Relaxed structures: P6222 NbGe2(10-10) on Fm-3m LaH2(110)

2 cells of NbGe2(10-10) on 3 of LaH2(110), with [0001] along [1-1-2]; the film is strained by +2.2% and −1.3% in the plane and −0.2% along its normal. The learned potential PET-MAD placed the film on the substrate, for up to three pairs of terminations. DFT then relaxed up to 6 Å on each side of the interface, with the rest of the substrate held and the rest of the film rigid, and the same atoms of each slab alone.

The interface (36 Ge, 36 H, 18 La and 18 Nb atoms), relaxed in r2SCAN+rVV10:
108
Lattice="3.9957 5.6508 0 -7.9914 5.6508 0 0 0 38.4" pbc="T T F"
H 0.001 1.511 7.325
H -3.998 4.144 7.329
H -0.003 4.144 7.329
H -3.995 7.161 7.325
H 0.001 7.161 7.325
H -3.998 9.795 7.329
La -1.995 2.832 7.561
La 2.001 2.832 7.561
La -1.995 8.483 7.561
La -0.003 0.003 9.3
H -5.999 4.267 9.349
H -2.003 4.267 9.349
H 1.993 4.267 9.349
La -3.999 5.653 9.3
La -0.003 5.653 9.3
H -6.002 7.042 9.35
H -2.006 7.042 9.35
H 1.989 7.042 9.35
H -0.003 1.398 11.346
La -1.998 2.827 11.341
La 1.998 2.827 11.341
H -4.001 4.256 11.347
H -0.005 4.256 11.347
H -3.999 7.049 11.346
H -0.003 7.049 11.346
La -1.998 8.478 11.341
H -4.001 9.907 11.347
H -1.998 1.413 13.316
H -5.987 4.235 13.332
H -1.999 4.239 13.318
La -4.006 5.667 13.334
La -0.001 5.651 13.344
H -6.001 7.067 13.329
La -3.987 11.286 13.334
H 1.989 4.199 13.375
H -1.99 7.105 13.375
H 0.009 1.487 15.245
H -4.006 4.162 15.242
La -1.999 2.824 15.286
H -0.012 4.212 15.312
H 0.01 7.088 15.314
H -3.998 7.07 15.371
La -5.991 8.46 15.367
La -2.002 8.493 15.371
H -3.994 9.88 15.37
H 1.938 4.368 17.061
H -1.938 6.929 17.061
La -3.753 5.502 17.218
La 3.754 5.793 17.218
La 0 5.647 17.342
H -2.081 1.646 17.486
H -1.916 3.996 17.488
H -5.973 4.529 17.633
H -6.013 6.763 17.639
Nb -1.998 2.819 19.052
Nb -5.994 5.642 19.305
Ge 0.276 3.952 19.761
Ge -3.825 7.119 19.755
Ge -0.275 7.333 19.764
Ge -4.166 9.814 19.752
Ge -0.02 1.416 20.314
Ge -3.976 4.218 20.314
Nb -1.667 5.468 21.116
Nb 1.667 5.815 21.115
Nb -5.735 8.228 21.258
Nb -2.256 8.707 21.258
Ge -1.998 2.816 21.883
Ge -5.994 5.642 22.019
Ge 0.264 4.02 22.592
Ge -3.69 6.82 22.589
Ge -0.265 7.262 22.592
Ge -4.302 10.113 22.588
Nb -0.003 1.411 23.299
Nb -3.993 4.221 23.299
Ge -1.648 5.411 23.987
Ge 1.647 5.871 23.985
Ge -5.646 8.234 24.03
Ge -2.347 8.699 24.029
Ge -1.999 2.816 24.705
Ge -5.994 5.641 24.705
Nb 0.334 3.998 25.456
Nb -3.661 6.823 25.456
Nb -0.334 7.285 25.453
Nb -4.33 10.11 25.453
Ge -0.001 1.402 26.235
Ge -3.997 4.228 26.235
Ge -1.697 5.423 26.902
Ge 1.689 5.863 26.896
Ge -5.693 8.249 26.902
Ge -2.306 8.689 26.896
Nb -1.997 2.815 27.542
Nb -5.992 5.64 27.542
Ge 0.345 3.975 28.305
Ge -3.651 6.801 28.305
Ge -0.351 7.314 28.306
Ge -4.347 10.139 28.306
Ge -0.005 1.407 29.137
Ge -4.001 4.232 29.137
Nb -1.643 5.369 29.691
Nb 1.637 5.917 29.689
Nb -5.639 8.194 29.691
Nb -2.359 8.742 29.689
Ge -2.004 2.818 30.428
Ge -6 5.643 30.428
Ge 0.435 3.81 31.054
Ge -3.561 6.635 31.054
Ge -0.443 7.482 31.061
Ge -4.438 10.308 31.061

The strained slab of P6222 NbGe2(10-10) alone (36 Ge and 18 Nb atoms), relaxed in r2SCAN+rVV10:
54
Lattice="3.9957 5.6508 0 -7.9914 5.6508 0 0 0 25.6" pbc="T T F"
Nb -1.999 2.812 6.962
Nb -5.994 5.637 6.962
Ge 0.207 4.164 7.21
Ge -3.789 6.99 7.21
Ge -0.207 7.107 7.208
Ge -4.203 9.932 7.207
Ge -0.001 1.398 7.985
Ge -3.997 4.223 7.985
Nb -1.701 5.424 8.743
Nb 1.699 5.849 8.744
Nb -5.696 8.25 8.743
Nb -2.296 8.674 8.744
Ge -1.998 2.811 9.59
Ge -5.994 5.637 9.59
Ge 0.288 4.005 10.136
Ge -3.708 6.831 10.136
Ge -0.29 7.267 10.135
Ge -4.285 10.092 10.135
Nb -0.001 1.398 10.904
Nb -3.996 4.224 10.904
Ge -1.646 5.416 11.583
Ge 1.645 5.856 11.582
Ge -5.642 8.241 11.583
Ge -2.35 8.681 11.582
Ge -1.999 2.811 12.292
Ge -5.994 5.636 12.292
Nb 0.334 3.993 13.043
Nb -3.661 6.818 13.043
Nb -0.334 7.28 13.04
Nb -4.33 10.105 13.04
Ge -0.001 1.397 13.822
Ge -3.997 4.223 13.822
Ge -1.697 5.418 14.489
Ge 1.689 5.858 14.483
Ge -5.693 8.244 14.489
Ge -2.306 8.684 14.483
Nb -1.997 2.81 15.129
Nb -5.992 5.635 15.129
Ge 0.345 3.97 15.892
Ge -3.651 6.796 15.892
Ge -0.351 7.309 15.893
Ge -4.347 10.134 15.893
Ge -0.005 1.402 16.725
Ge -4.001 4.227 16.725
Nb -1.643 5.364 17.278
Nb 1.637 5.912 17.276
Nb -5.639 8.189 17.278
Nb -2.359 8.737 17.276
Ge -2.004 2.813 18.015
Ge -6 5.638 18.015
Ge 0.435 3.805 18.641
Ge -3.561 6.63 18.641
Ge -0.443 7.477 18.649
Ge -4.438 10.303 18.649

The interface (36 Ge, 36 H, 18 La and 18 Nb atoms), relaxed in r2SCAN+rVV10:
108
Lattice="3.9957 5.6508 0 -7.9914 5.6508 0 0 0 38.4" pbc="T T F"
H 0.001 1.511 7.256
H -3.998 4.144 7.259
H -0.003 4.144 7.259
H -3.995 7.161 7.256
H 0.001 7.161 7.256
H -3.998 9.795 7.259
La -1.995 2.832 7.491
La 2.001 2.832 7.491
La -1.995 8.483 7.491
La -0.003 0.003 9.23
La -3.999 5.653 9.23
La -0.003 5.653 9.23
H -5.999 4.267 9.279
H -2.003 4.267 9.279
H 1.993 4.267 9.279
H -6.002 7.042 9.281
H -2.006 7.042 9.281
H 1.989 7.042 9.281
H -0.003 1.398 11.277
La -1.998 2.827 11.272
La 1.998 2.827 11.272
H -4.001 4.256 11.278
H -0.005 4.256 11.278
H -3.999 7.049 11.277
H -0.003 7.049 11.277
La -1.998 8.478 11.272
H -4.001 9.907 11.278
H 1.998 4.231 13.149
H -2.004 1.469 13.202
La -4.005 5.635 13.235
La 3.94 5.666 13.247
H -6.008 7.03 13.235
H -1.983 4.229 13.324
La 0.053 5.653 13.292
H -1.982 7.021 13.26
H -2.014 9.892 13.277
H 2.048 5.715 15.107
H 0.02 1.52 15.203
La 1.992 2.896 15.181
H -3.979 7.109 15.219
H -3.913 9.792 15.164
H -3.985 4.248 15.252
H -0.086 4.194 15.277
H -0.027 6.989 15.339
La -1.921 8.411 15.32
La -2.05 2.754 15.351
H -5.986 6.735 16.553
H -6.002 4.434 16.833
H -2.032 4.435 16.893
H -2.038 6.736 16.872
H 1.981 4.238 17.064
La -3.961 11.24 17.092
La -4.086 5.628 17.33
La -0.052 5.564 17.398
Ge -1.745 2.006 18.571
Ge -0.168 8.459 18.727
Ge 2.365 5.305 19.533
Ge -6.25 6.119 19.475
Ge -3.926 7.264 20.094
Ge -0.023 4.343 20.236
Nb 0.452 6.938 20.83
Nb -0.279 1.751 20.87
Nb -4.344 4.651 20.85
Nb -3.588 9.87 20.875
Ge 2.073 2.93 21.525
Ge -1.974 5.783 21.489
Ge -2.299 3.244 22.144
Ge -1.619 8.328 22.089
Ge 2.412 5.507 22.282
Ge -6.287 6.065 22.284
Nb 0.047 4.378 23.001
Nb -3.945 7.181 22.994
Ge -4.262 4.558 23.618
Ge 0.349 7.009 23.62
Ge -3.61 9.792 23.645
Ge -0.288 1.785 23.656
Ge 2.05 2.961 24.337
Ge -1.949 5.787 24.32
Nb -2.284 3.193 25.092
Nb 2.386 5.553 25.095
Nb -6.28 6.018 25.092
Nb -1.61 8.378 25.095
Ge 0.051 4.373 25.842
Ge -3.945 7.199 25.842
Ge -0.316 1.785 26.546
Ge -4.311 4.61 26.546
Ge 0.421 6.958 26.553
Ge -3.575 9.783 26.553
Nb 2.048 2.962 27.209
Nb -1.948 5.787 27.209
Ge -2.266 3.208 27.996
Ge 2.372 5.534 28.002
Ge -6.262 6.034 27.996
Ge -1.623 8.359 28.002
Ge 0.051 4.372 28.54
Ge -3.945 7.197 28.54
Nb -0.274 1.792 29.346
Nb -4.27 4.618 29.346
Nb 0.382 6.957 29.352
Nb -3.614 9.783 29.352
Ge 2.051 2.955 30.237
Ge -1.945 5.78 30.237
Ge -2.174 2.996 30.935
Ge 2.289 5.745 30.929
Ge -6.17 5.821 30.935
Ge -1.707 8.571 30.929
Nb 0.054 4.372 31.184
Nb -3.942 7.197 31.184

The strained slab of P6222 NbGe2(10-10) alone (36 Ge and 18 Nb atoms), relaxed in r2SCAN+rVV10:
54
Lattice="3.9957 5.6508 0 -7.9914 5.6508 0 0 0 25.6" pbc="T T F"
Ge -2.374 3.337 6.947
Ge 2.474 5.374 6.944
Ge -6.369 6.163 6.947
Ge -1.522 8.199 6.944
Ge 0.051 4.354 7.567
Ge -3.944 7.18 7.567
Nb -0.326 1.806 8.305
Nb -4.322 4.631 8.305
Nb 0.423 6.904 8.307
Nb -3.573 9.729 8.307
Ge 2.047 2.941 9.014
Ge -1.948 5.766 9.014
Ge -2.296 3.217 9.685
Ge 2.393 5.491 9.684
Ge -6.292 6.042 9.685
Ge -1.603 8.316 9.684
Nb 0.049 4.354 10.476
Nb -3.947 7.179 10.476
Ge -0.268 1.742 11.095
Ge -4.263 4.568 11.095
Ge 0.364 6.965 11.097
Ge -3.632 9.79 11.097
Ge 2.046 2.941 11.811
Ge -1.949 5.767 11.811
Nb -2.287 3.174 12.551
Nb 2.383 5.534 12.554
Nb -6.282 5.999 12.551
Nb -1.612 8.359 12.554
Ge 0.048 4.355 13.301
Ge -3.947 7.18 13.301
Ge -0.318 1.766 14.005
Ge -4.314 4.591 14.005
Ge 0.418 6.939 14.012
Ge -3.578 9.765 14.012
Nb 2.045 2.943 14.668
Nb -1.95 5.768 14.668
Ge -2.269 3.189 15.455
Ge 2.37 5.515 15.461
Ge -6.265 6.015 15.455
Ge -1.626 8.34 15.461
Ge 0.048 4.353 15.999
Ge -3.947 7.179 15.999
Nb -0.277 1.773 16.805
Nb -4.273 4.599 16.805
Nb 0.379 6.939 16.811
Nb -3.617 9.764 16.811
Ge 2.049 2.936 17.696
Ge -1.947 5.761 17.696
Ge -2.177 2.977 18.394
Ge 2.286 5.726 18.388
Ge -6.172 5.802 18.394
Ge -1.709 8.552 18.388
Nb 0.051 4.353 18.643
Nb -3.945 7.178 18.643
